Relaxed crystal structures

CeTa2B2 (Pmmn), no spin, relaxed in PBE:
{"group": "Pmmn", "origin": 2, "cell": {"a": 3.265, "b": 3.148, "c": 14.046}, "sites": [["Ce", "2a", 0.25, 0.25, 0.0889], ["Ta", "2a", 0.25, 0.25, 0.7479], ["Ta", "2b", 0.25, 0.75, 0.5658], ["B", "2a", 0.25, 0.25, 0.3086], ["B", "2b", 0.25, 0.75, 0.3796]]}

CeRe4B4 (P42/n), relaxed in PBE:
{"group": "P4_2/n", "origin": 2, "cell": {"a": 7.445, "c": 4.252}, "sites": [["Ce", "2b", 0.25, 0.25, 0.75], ["Re", "8g", 0.618, 0.1235, 0.1182], ["B", "8g", 0.5784, 0.0596, 0.6201]]}

CeTa4B5 (Cmmm), relaxed in PBE:
{"group": "Cmmm", "cell": {"a": 3.149, "b": 49.359, "c": 3.31}, "sites": [["Ce", "4i", 0, 0.0383, 0], ["Ta", "4i", 0, 0.2243, 0], ["Ta", "4j", 0, 0.3127, 0.5], ["Ta", "4j", 0, 0.136, 0.5], ["Ta", "4i", 0, 0.4015, 0], ["B", "4j", 0, 0.2605, 0.5], ["B", "4i", 0, 0.1721, 0], ["B", "4i", 0, 0.3489, 0], ["B", "4j", 0, 0.0829, 0.5], ["B", "4j", 0, 0.4346, 0.5]]}

CeTa3PtB4 (Imm2), relaxed in PBE:
{"group": "Imm2", "cell": {"a": 3.322, "b": 3.098, "c": 23.007}, "sites": [["Pt", "2a", 0, 0, 0], ["Ce", "2a", 0, 0, 0.6038], ["Ta", "2b", 0, 0.5, 0.7354], ["Ta", "2b", 0, 0.5, 0.3179], ["Ta", "2a", 0, 0, 0.4299], ["B", "2a", 0, 0, 0.1655], ["B", "2b", 0, 0.5, 0.2025], ["B", "2b", 0, 0.5, 0.8517], ["B", "2a", 0, 0, 0.8921]]}
